Relaxed surfaces of YCu3S3 (R-3)

Miller indices refer to the conventional cell with roughly a = 6.7 Å, c = 19.1 Å. A slab's termination, or an adsorbate's site, needn't be the most stable one. Unless it was free, the lattice is the bulk crystal's, which may come from another functional.

A (0001) slab with CO added as an adsorbate (1 C, 12 Cu, 1 O, 12 S and 4 Y atoms), relaxed in r2SCAN with the first 20 atoms held:
30
Lattice="6.657 0 0 -3.3285 5.7651 0 0 0 26.3996" pbc="T T F"
Cu 2.157 0 6.797
Cu -1.078 1.868 6.797
Cu 2.25 3.897 6.797
S 4.387 0.001 7.04
S 1.136 1.965 7.04
S 4.463 3.799 7.04
Y 3.328 1.922 8.768
Y 0 3.843 8.764
S -1.104 1.922 10.376
S 2.216 3.848 10.376
S -1.112 5.76 10.376
Cu 4.402 0.002 11.127
Cu 1.129 1.952 11.127
Cu 4.455 3.811 11.127
Cu 2.202 0.032 12.773
Cu 5.528 1.891 12.773
Cu 2.255 3.842 12.773
S 1.104 1.921 13.523
S -2.217 3.849 13.523
S 1.113 5.761 13.523
Y 6.633 0.001 15.137
Y 3.342 1.902 15.133
S 2.232 0.071 16.817
S 5.53 1.89 16.841
S 2.277 3.887 16.819
Cu 1.095 2.007 17.076
Cu -2.135 3.873 17.073
Cu 4.456 0.028 17.703
C 1.037 5.644 19.522
O 0.982 5.562 20.653

A (0001) slab (12 Cu, 12 S and 4 Y atoms), relaxed in r2SCAN with the first 20 atoms held:
28
Lattice="6.657 0 0 -3.3285 5.7651 0 0 0 26.3996" pbc="T T F"
Cu 2.157 0 6.797
Cu -1.078 1.868 6.797
Cu 2.25 3.897 6.797
S 4.387 0.001 7.04
S 1.136 1.965 7.04
S 4.463 3.799 7.04
Y 3.328 1.922 8.768
Y 0 3.843 8.764
S -1.104 1.922 10.376
S 2.216 3.848 10.376
S -1.112 5.76 10.376
Cu 4.402 0.002 11.127
Cu 1.129 1.952 11.127
Cu 4.455 3.811 11.127
Cu 2.202 0.032 12.773
Cu 5.528 1.891 12.773
Cu 2.255 3.842 12.773
S 1.104 1.921 13.523
S -2.217 3.849 13.523
S 1.113 5.761 13.523
Y 0 0 15.136
Y 3.329 1.921 15.132
S 2.194 0.045 16.861
S 5.521 1.876 16.861
S 2.272 3.842 16.861
Cu 1.077 1.977 17.104
Cu -2.153 3.843 17.102
Cu 1.078 5.707 17.102

A (0001) slab (12 Cu, 12 S and 4 Y atoms), relaxed in HSE06+D4 with the first 20 atoms held:
28
Lattice="6.657 0 0 -3.3285 5.7651 0 0 0 26.3996" pbc="T T F"
Cu 2.157 0 6.797
Cu -1.078 1.868 6.797
Cu 2.25 3.897 6.797
S 4.387 0.001 7.04
S 1.136 1.965 7.04
S 4.463 3.799 7.04
Y 3.328 1.922 8.768
Y 0 3.843 8.764
S -1.104 1.922 10.376
S 2.216 3.848 10.376
S -1.112 5.76 10.376
Cu 4.402 0.002 11.127
Cu 1.129 1.952 11.127
Cu 4.455 3.811 11.127
Cu 2.202 0.032 12.773
Cu 5.528 1.891 12.773
Cu 2.255 3.842 12.773
S 1.104 1.921 13.523
S -2.217 3.849 13.523
S 1.113 5.761 13.523
Y 0 0 15.088
Y 3.328 1.922 15.084
S 2.188 0.055 16.752
S 5.515 1.867 16.752
S 2.283 3.843 16.752
Cu 1.069 1.99 17.064
Cu -2.14 3.844 17.064
Cu 1.07 5.696 17.064

A (0001) slab with CO added as an adsorbate (1 C, 12 Cu, 1 O, 12 S and 4 Y atoms), relaxed in HSE06+D4 with the first 20 atoms held:
30
Lattice="6.657 0 0 -3.3285 5.7651 0 0 0 26.3996" pbc="T T F"
Cu 2.157 0 6.797
Cu -1.078 1.868 6.797
Cu 2.25 3.897 6.797
S 4.387 0.001 7.04
S 1.136 1.965 7.04
S 4.463 3.799 7.04
Y 3.328 1.922 8.768
Y 0 3.843 8.764
S -1.104 1.922 10.376
S 2.216 3.848 10.376
S -1.112 5.76 10.376
Cu 4.402 0.002 11.127
Cu 1.129 1.952 11.127
Cu 4.455 3.811 11.127
Cu 2.202 0.032 12.773
Cu 5.528 1.891 12.773
Cu 2.255 3.842 12.773
S 1.104 1.921 13.523
S -2.217 3.849 13.523
S 1.113 5.761 13.523
Y 0.012 0.017 15.088
Y 3.307 1.92 15.084
S 2.193 0.047 16.747
S 5.549 1.846 16.718
S 2.283 3.801 16.717
Cu -2.122 3.818 17.033
Cu 1.083 5.667 17.033
Cu 1.111 1.917 17.588
C 1.01 2.09 19.437
O 0.943 2.205 20.556
